Relaxed structures: amorphous Y30Ta26Ti26Hf18 oxide

A learned potential made each cell by melting and quenching, and DFT then relaxed it at 0 K.

A cell of the glass, with its volume free (Hf6O65Ta8Ti9Y10), relaxed in r2SCAN+rVV10:
98
Lattice="10.6656 0 0 0 10.6656 0 0 0 10.6656" pbc="T T T"
Ti 10.5 3.644 0.118
O 1.327 8.646 0.185
O 10.433 1.897 0.296
O 0.809 5.422 0.302
Ta 4.72 9.859 0.287
O 6.901 1.701 0.463
O 4.172 3.356 0.605
O 4.433 6.105 0.637
Ta 2.947 4.968 0.689
Ta 2.676 1.886 0.995
O 4.351 0.908 1.309
O 3.685 8.899 1.517
O 10.074 9.219 1.614
O 6.177 9.978 1.66
O 10.1 4.133 2.011
Hf 8.134 9.602 2.033
O 2.286 6.334 2.098
O 2.163 3.768 2.183
Y 5.489 7.388 2.162
O 7.682 7.619 2.175
O 1.835 1.171 2.423
Hf 6.108 1.369 2.363
Y 1.538 8.676 2.438
O 6.683 3.346 2.498
Ta 0.789 5.315 2.741
O 8.174 0.892 2.809
O 10.444 6.878 2.893
O 4.539 5.547 3.298
O 4.593 2.468 3.413
Y 8.685 3.231 3.454
O 7.388 5.356 3.779
Ta 5.612 4.176 3.926
Hf 8.63 7.065 3.901
O 8.392 9.153 4.064
O 1.059 10.109 4.15
O 5.806 0.345 4.197
Y 1.821 2.538 4.215
O 5.56 8.056 4.191
O 10.377 2.183 4.332
O 1.092 4.756 4.506
O 2.463 8.172 4.58
Y 9.741 0.175 4.741
O 3.025 0.779 5.134
Ti 4.708 1.46 5.105
O 6.999 3.008 5.141
O 9.31 4.853 5.069
Y 4.116 7.003 5.318
O 10.13 7.531 5.341
O 4.267 3.41 5.532
O 5.731 5.358 5.551
Y 6.655 9.361 5.606
O 7.613 7.125 5.73
Ta 2.158 9.703 5.715
Ti 7.633 5.357 5.974
O 8.052 0.516 6.151
O 4.194 9.199 6.327
O 1.367 3.056 6.457
Ta 10.59 4.339 6.496
O 0.236 9.889 6.472
O 5.397 1.075 6.773
Ti 7.628 2.158 6.77
O 9.288 2.883 6.919
Ti 4.935 4.335 7.047
Ta 10.492 8.01 7.048
O 0.837 6.001 7.084
O 4.107 5.898 7.316
O 1.846 8.423 7.327
O 6.813 4.27 7.44
O 9.027 5.5 7.445
O 2.64 0.236 7.642
O 8.81 8.594 7.76
Ti 4.671 10.372 7.829
O 6.27 9.449 7.94
O 4.238 3.137 8.344
Y 2.191 2.363 8.36
O 6.661 6.869 8.393
O 7.199 1.969 8.571
O 0.4 4.078 8.631
Ti 1.033 5.785 9.029
O 0.219 7.468 9.026
Hf 7.883 5.363 9.142
Ti 7.467 8.389 9.081
Hf 1.787 9.609 9.114
Y 4.655 6.886 9.262
O 3.775 9.013 9.321
O 10.49 10.129 9.361
O 4.927 0.607 9.504
O 2.786 5.633 9.471
Y 8.703 1.136 9.928
Hf 5.697 2.712 9.861
O 6.175 4.634 9.889
O 8.603 7.131 10.048
O 8.867 3.851 10.084
O 2.318 0.673 10.222
O 1.912 3.26 10.409
O 5.913 8.356 10.489
Ti 10.075 8.67 10.464
O 8.272 9.666 10.51

A cell of the glass, with its volume free (Hf6O64Ta9Ti8Y9), relaxed in r2SCAN+rVV10:
96
Lattice="10.5398 0 0 0 10.5398 0 0 0 10.5398" pbc="T T T"
O 6.695 5.899 0
O 3.995 4.546 0.12
Y 8.028 2.161 0.402
Ta 0.839 2.639 0.379
O 8.248 7.813 0.443
O 9.613 3.864 0.481
Ti 10.136 7.636 0.512
O 6.042 3.323 0.785
O 9.008 0.094 0.964
O 0.669 8.98 0.998
O 2.514 6.803 1.1
Ti 7.654 9.511 1.259
O 1.551 4.222 1.365
Hf 4.054 8.01 1.553
O 3.361 9.888 1.735
Ti 4.666 3.768 1.809
Ta 4.889 0.435 1.898
O 6.85 0.769 1.88
O 5.802 9.1 1.909
O 0.698 1.705 2.054
O 3.867 2.158 2.131
O 7.78 5.603 2.31
O 4.872 6.175 2.292
Hf 9.46 4.457 2.42
O 10.255 6.497 2.373
O 8.439 2.799 2.666
O 8.602 8.747 2.72
Y 10.465 10.217 2.696
Y 1.901 5.814 3.099
O 5.812 3.859 3.444
Ta 6.301 5.778 3.409
O 2.964 7.897 3.504
Y 2.007 2.355 3.733
O 0.38 4.021 3.829
O 3.297 4.192 3.784
O 5.136 0.618 3.87
Ta 9.152 7.311 3.932
O 0.22 8.422 4.029
Y 7.415 1.471 4.073
O 7.123 7.301 4.269
O 9.253 0.348 4.404
O 1.43 0.01 4.499
O 8.976 5.34 4.48
Ta 1.998 8.563 4.984
O 1.256 6.505 5.103
O 5.529 5.614 5.269
Hf 4.596 3.847 5.432
Ti 9.805 3.879 5.531
O 0.773 2.359 5.605
O 3.436 2.012 5.656
O 6.052 2.387 5.685
O 3.586 9.683 5.659
Ta 4.766 0.558 5.796
O 8.729 2.4 5.914
O 9.006 7.674 5.851
O 6.667 10.47 5.919
Hf 10.458 0.455 5.961
O 2.988 7.47 6.354
O 2.844 4.401 6.517
Y 7.086 6.598 6.499
O 0.718 9.121 6.6
O 8.282 4.638 6.815
Ti 1.894 6.032 6.809
O 0.31 4.244 7.029
Ti 7.241 3.088 7.235
Ta 1.799 2.835 7.363
O 8.987 10.063 7.358
O 5.574 3.886 7.48
Ti 9.894 8.1 7.498
O 0.309 6.591 7.626
O 0.949 1.166 7.733
O 6.281 8.454 7.658
O 4.95 0.223 7.769
Ta 7.137 10.256 7.814
Y 4.028 8.212 8.117
O 7.274 1.52 8.32
O 3.395 2.383 8.292
O 5.666 6.276 8.332
O 8.316 6.948 8.395
O 2.78 6.333 8.557
Y 9.511 4.968 8.821
O 2.786 9.779 9.031
O 7.598 3.768 9.107
O 1.327 3.751 9.186
Ti 3.697 0.827 9.257
O 10.141 8.523 9.291
Hf 5.71 4.554 9.469
Ta 6.769 7.504 9.57
Y 0.691 10.327 9.603
O 7.122 9.576 9.731
O 10.073 1.689 9.931
Hf 2.196 5.46 10.23
O 0.237 6.147 10.241
O 4.886 7.969 10.208
O 2.19 1.411 10.364
O 4.967 0.845 10.53

A cell of the glass, with its volume free (Hf6O69Ta9Ti9Y11), relaxed in r2SCAN+rVV10:
104
Lattice="10.9223 0 0 0 10.9223 0 0 0 10.9223" pbc="T T T"
O 7.273 3.304 0.136
O 10.805 8.17 0.104
O 0.995 10.374 0.124
O 9.921 5.653 0.344
O 6.366 5.804 0.417
O 5.953 8.438 0.515
O 9.099 0.065 0.735
Ti 8.17 1.773 0.949
O 8.364 8.134 0.953
O 2.879 8.763 0.967
O 3.545 0.562 1.078
Y 2.991 2.782 1.301
O 1.196 4.111 1.348
O 3.898 5.188 1.335
Ta 6.038 4.113 1.531
Ta 9.941 7.033 1.563
Ta 2.038 10.576 1.644
O 6.905 0.708 1.735
O 9.693 2.255 1.862
Ta 3.023 6.84 1.858
Hf 6.677 7.169 1.989
O 0.878 6.594 2.165
O 1.328 1.327 2.259
O 4.915 2.769 2.407
O 7.405 3.104 2.537
O 8.586 6.171 2.65
O 4.66 7.399 2.586
Y 8.472 9.935 2.557
Ti 1.179 4.841 2.994
O 6.171 5.356 3.054
O 10.233 8.528 3.1
Ti 10.682 1.82 3.296
O 2.06 9.714 3.359
Hf 5.967 1.359 3.495
O 2.545 3.576 3.469
O 7.145 8.41 3.531
O 5.024 10.485 3.467
O 2.663 6.07 3.586
O 10.235 0.068 3.751
O 10.629 4.115 3.798
Y 8.197 4.525 4.159
O 7.637 0.261 4.262
O 3.928 1.407 4.642
Hf 0.524 9.208 4.622
Y 4.661 6.235 4.729
O 9.415 2.218 4.801
O 1.013 2.005 4.878
Ta 3.842 10.122 4.93
O 3.758 8.311 5.031
O 6.516 2.589 5.062
Ta 2.781 2.749 5.168
Ti 7.378 8.181 5.366
Ti 8.995 0.413 5.459
O 6.671 5.104 5.723
O 8.764 7.136 5.684
Ti 10.721 3.31 5.828
O 4.201 3.963 5.752
O 2.055 10.277 5.804
O 0.734 7.562 5.867
O 1.371 4.415 5.966
O 5.914 7.549 6.124
O 10.412 10.132 6.144
O 9.299 4.401 6.315
O 7.945 9.632 6.338
Ta 5.943 3.597 6.537
O 3.376 6.275 6.503
O 4.893 10.284 6.478
Ta 1.58 6.188 6.969
O 8.536 1.149 7.088
O 2.624 1.977 7.1
O 10.896 2.213 7.252
Y 9.687 8.112 7.433
Y 4.263 8.239 7.524
Y 1.126 0.166 7.589
O 6.024 1.919 7.572
Y 6.737 10.815 7.805
O 10.735 6.022 8.043
Ti 8.911 5.012 8.054
O 7.275 3.948 8.177
O 2.221 7.399 8.342
O 4.693 3.784 8.425
Ti 9.409 1.958 8.545
Ti 2.907 3.144 8.465
O 2.175 4.799 8.513
O 8.228 6.601 8.594
O 0.323 9.241 8.675
O 5.342 6.83 8.926
O 5.842 9.241 8.937
O 8.443 9.183 9.118
O 10.449 0.714 9.245
O 9.764 3.737 9.159
O 3.115 9.692 9.201
Ta 6.161 2.648 9.489
O 7.927 1.526 9.665
O 5.407 0.998 9.814
Hf 6.936 7.762 9.766
O 2.21 2.728 10.035
Y 4.188 5.493 9.98
Hf 1.749 8.444 10.02
Y 0.592 4.743 10.21
Hf 9.942 9.88 10.265
Y 4.704 10.06 10.714
O 4.892 3.471 10.834
O 2.33 6.541 10.814

A cell of the glass, with its volume free (Hf6O65Ta8Ti9Y10), relaxed in r2SCAN+rVV10:
98
Lattice="10.8144 0 0 0 10.8144 0 0 0 10.8144" pbc="T T T"
O 2.251 5.251 0.023
O 1.671 10.688 0.009
O 5.103 7.854 0.125
Ta 2.55 1.59 0.196
O 6.365 2.05 0.446
O 10.118 5.997 0.595
Y 10.349 10.765 0.778
Y 0.379 3.945 0.934
Ti 3.753 4.796 0.93
Ta 5.208 9.523 0.99
O 9.249 2.906 1.136
O 4.119 0.473 1.334
O 3.304 3.003 1.259
Ta 8.888 7.075 1.468
O 9.718 8.785 1.529
O 7.027 6.406 1.624
O 0.995 1.722 1.749
O 6.743 9.483 1.979
Ti 5.141 2.21 2.06
O 5.391 4 2.073
O 3.67 8.864 2.15
O 4.015 6.025 2.311
Ti 8.362 2.581 2.619
O 9.09 0.634 2.69
O 1.369 7.413 2.782
O 0.742 10.241 2.875
O 6.699 1.569 2.984
O 1.044 4.32 3.004
O 9.503 6.779 3.158
O 7.627 4.157 3.31
Hf 6.038 5.533 3.31
Ta 3.164 7.43 3.312
Y 3.133 10.744 3.405
Hf 10.653 8.544 3.457
O 4.189 1.889 3.597
Ti 7.604 10.381 3.559
Hf 0.14 1.296 3.668
O 9.67 2.88 3.999
O 8.684 9.029 4.09
O 5.342 10.119 4.068
O 4.969 7.23 4.308
Ti 0.995 4.911 4.652
O 2.93 8.856 4.732
O 1.764 0.946 4.829
O 7.366 6.066 4.84
O 4.987 4.554 4.892
O 2.371 6.194 4.871
Y 5.713 1.502 5.146
O 7.45 0.189 5.209
Hf 8.509 4.314 5.237
O 10.133 0.422 5.305
O 10.259 5.493 5.351
O 0.203 8.398 5.456
Ti 5.012 8.95 5.487
O 7.357 2.786 5.81
O 1.802 3.736 5.917
Ti 3.705 3.944 6.052
Y 8.751 7.822 6.066
O 6.54 8.335 6.174
Hf 1.995 7.623 6.357
O 4.493 10.55 6.414
Hf 0.903 0.045 6.476
Y 5.783 6.204 6.458
O 4.357 2.403 6.686
Y 8.622 1.176 6.821
O 9.645 3.373 6.933
O 3.943 7.709 6.885
O 7.828 5.247 7.133
O 4.097 4.974 7.431
O 2.286 1.185 7.528
O 8.661 9.718 7.505
O 1.474 9.23 7.56
O 10.644 1.044 7.793
O 1.67 6.335 7.824
Y 0.834 2.991 7.902
Ta 4.124 0.777 7.977
O 6.131 1.011 8.144
O 9.453 7.365 8.221
Ta 8.673 4.214 8.497
O 5.943 6.862 8.605
O 8.131 2.453 8.914
Y 3.67 6.545 8.983
O 3.597 10.022 8.983
Ti 8.996 8.957 9.076
O 10.42 4.532 9.178
Ti 1.901 9.471 9.4
Y 0.326 6.697 9.516
O 3.852 1.794 9.663
O 10.689 9.13 9.771
Ta 7.014 1.058 9.872
O 7.71 5.09 9.921
O 2.214 7.87 10.021
O 1.281 2.613 10.08
O 8.576 10.805 10.178
Ta 6.518 6.533 10.32
O 5.911 10.354 10.282
O 7.983 7.849 10.447
O 4.938 5.274 10.463

A cell of the glass, with its volume free (Hf6O64Ta9Ti8Y9), relaxed in r2SCAN+rVV10:
96
Lattice="10.6492 0 0 0 10.6492 0 0 0 10.6492" pbc="T T T"
O 9.238 5.995 0.089
Hf 7.197 6.306 0.18
O 0.587 0.568 0.343
Y 6.42 9.734 0.782
Ti 9.899 7.463 1.141
Y 1.533 2.382 1.233
O 10.179 3.683 1.2
Ta 2.824 5.374 1.187
O 8.083 8 1.239
O 7.653 2.54 1.328
O 1.345 6.727 1.335
O 6.202 5.131 1.38
O 2.563 9.591 1.523
O 4.94 0.509 1.604
Hf 5.655 3.242 1.581
O 3.727 3.787 1.747
O 7.789 0.057 2.429
O 10.603 8.697 2.452
O 9.797 6.017 2.597
O 3.506 6.738 2.568
Ta 1.72 8.114 2.683
O 5.595 8.758 2.713
O 1.45 4.158 2.857
Ta 3.725 10.633 2.894
O 2.651 1.484 3.04
Ti 8.08 1.75 2.977
Ta 10.156 4.292 3.042
O 9.851 2.06 3.281
O 6.045 2.383 3.362
Ti 5.16 7.147 3.436
O 8.202 3.946 3.625
O 7.121 6.837 3.573
Y 7.97 8.889 3.586
O 2.849 9.135 3.925
O 5.46 5.238 4.229
O 1.124 7.235 4.31
O 4.87 0.302 4.465
Ta 7.471 5.338 4.686
Y 2.156 3.173 4.834
O 7.762 1.368 4.962
O 10.619 3.903 5
O 9.548 8.95 5
O 4.74 7.689 5.095
Ta 5.895 1.91 5.228
O 9.183 6.032 5.155
O 3.057 5.218 5.309
O 1.167 1.158 5.418
O 4.267 2.99 5.594
Ti 10.348 7.558 5.571
O 7.022 9.039 5.598
Y 9.734 1.956 5.778
O 6.632 3.667 5.859
Y 2.671 7.533 5.913
Ta 4.736 4.957 6.06
Hf 5.184 9.571 6.082
O 6.688 5.901 6.456
O 0.818 8.817 6.64
O 3.196 9.626 6.619
O 5.6 0.813 6.815
Ti 10.56 4.87 6.806
O 1.103 6.29 6.802
Ta 1.619 0.144 6.967
O 1.306 3.735 7.049
O 8.846 4.015 7.133
O 9.546 6.983 7.326
O 4.051 6.325 7.405
O 10.409 0.869 7.544
Y 7.643 8.028 7.483
O 2.734 1.398 7.703
O 5.549 8.663 7.838
O 5.049 4.051 7.9
Ta 7.109 4.363 7.922
O 7.013 2.424 8.293
Hf 0.308 7.967 8.481
O 9.192 9.238 8.501
Y 4.652 1.856 8.594
Y 2.339 5.149 8.57
O 0.073 5.1 8.821
O 6.965 6.175 8.807
O 2.237 7.407 8.887
O 1.223 9.979 8.856
Hf 4.307 7.735 9.147
Hf 9.932 0.246 9.438
O 9.51 2.351 9.661
O 7.837 4.21 9.831
O 3.892 9.597 9.769
O 7.881 0.34 10.143
Ti 7.615 2.161 10.07
Ti 9.77 4.25 10.119
O 2.981 1.438 10.415
O 5.675 2.432 10.424
O 3.802 5.961 10.359
O 10.57 8.381 10.432
Ti 2.336 10.435 10.385
O 5.834 7.797 10.525
O 1.781 4.281 10.625

A cell of the glass, with its volume free (Hf6O69Ta9Ti9Y11), relaxed in r2SCAN+rVV10:
104
Lattice="11.1347 0 0 0 11.1347 0 0 0 11.1347" pbc="T T T"
O 6.744 3.036 0.034
O 1.115 5.317 0.126
O 0.295 8.213 0.086
O 6.184 6.4 0.325
O 6.834 10.89 0.454
O 0.374 2.137 0.622
O 3.842 4.561 0.571
Y 8.698 9.361 0.711
Ti 11.033 3.925 0.897
O 10.013 0.051 0.979
O 4.801 9.343 1.022
O 9.153 3.546 1.138
Y 8.185 1.519 1.365
O 10.179 5.85 1.541
O 1.765 10.645 1.549
Hf 2.51 5.514 1.699
O 3.706 7.115 1.695
Ti 5.588 7.117 1.892
Ta 0.436 0.593 2.126
Ti 6.001 10.511 2.276
O 0.884 4.071 2.446
O 6.779 8.645 2.469
Y 2.95 9.044 2.544
O 6.349 1.369 2.55
O 3.909 2.647 2.688
O 9.424 8.28 2.668
O 1.247 6.971 2.777
O 5.94 5.882 3.016
O 4.492 10.576 3.05
O 8.124 10.702 2.984
O 9.669 1.825 3.09
Ti 10.592 6.813 3.108
O 1.251 1.84 3.358
O 2.959 4.989 3.632
O 10.933 10.655 3.572
Ta 5.355 2.36 3.834
Ti 2.573 3.186 3.895
Ta 8.112 8.842 4.03
O 10.38 5.262 4.128
Hf 10.77 3.255 4.155
O 4.613 7.963 4.334
Ti 9.295 0.443 4.351
O 6.542 3.642 4.613
O 2.38 9.255 4.612
O 5.187 0.857 4.886
O 7.986 7.215 4.894
O 10.972 7.583 4.941
Y 1.416 5.884 5.131
O 6.676 9.71 5.121
O 3.867 2.92 5.223
O 1.26 3.625 5.205
Y 5.964 6.184 5.206
O 9.244 9.817 5.285
O 7.934 1.033 5.472
O 10.704 1.283 5.475
Y 0.452 9.63 5.566
O 9.346 3.36 5.671
Ta 3.784 8.64 5.886
Ta 6.294 0.064 6.2
Ti 7.555 3.508 6.252
O 2.775 7.029 6.317
O 4.908 4.881 6.609
O 7.652 5.202 6.609
Y 9.609 6.648 6.565
O 4.633 10.272 6.819
O 0.161 5.405 6.856
O 5.99 2.109 6.993
O 5.058 7.537 6.961
Ta 10.014 2.071 7.144
O 2.225 9.524 7.149
Ta 4.199 3.155 7.261
O 10.616 8.804 7.413
O 3.11 1.62 7.544
O 9.891 0.348 7.839
Ti 3.871 6.21 7.835
O 8.338 2.744 7.875
O 2.878 4.411 7.855
O 7.218 10.898 7.893
O 8.155 7.71 7.956
Hf 8.893 9.624 8.079
Hf 3.153 10.933 8.329
O 0.115 2.627 8.388
Y 0.939 4.846 8.749
O 2.467 6.692 8.892
Y 1.186 8.501 8.987
O 5.043 3.276 9.054
O 10.854 6.725 9.064
Y 6.664 1.676 9.178
O 5.224 6.065 9.151
O 1.448 10.803 9.354
Hf 7.099 6.896 9.471
O 3.725 9.21 9.526
O 4.857 0.398 9.561
O 7.552 4.94 9.659
O 6.694 8.848 9.881
O 9.499 9.909 9.875
Y 10.783 0.701 10.001
O 8.755 1.822 10.237
O 10.231 4.485 10.235
Ta 5.23 9.85 10.414
Ti 8.585 3.666 10.5
Hf 5.45 4.536 10.623
O 8.701 7.319 10.828
Ta 10.498 6.674 10.918
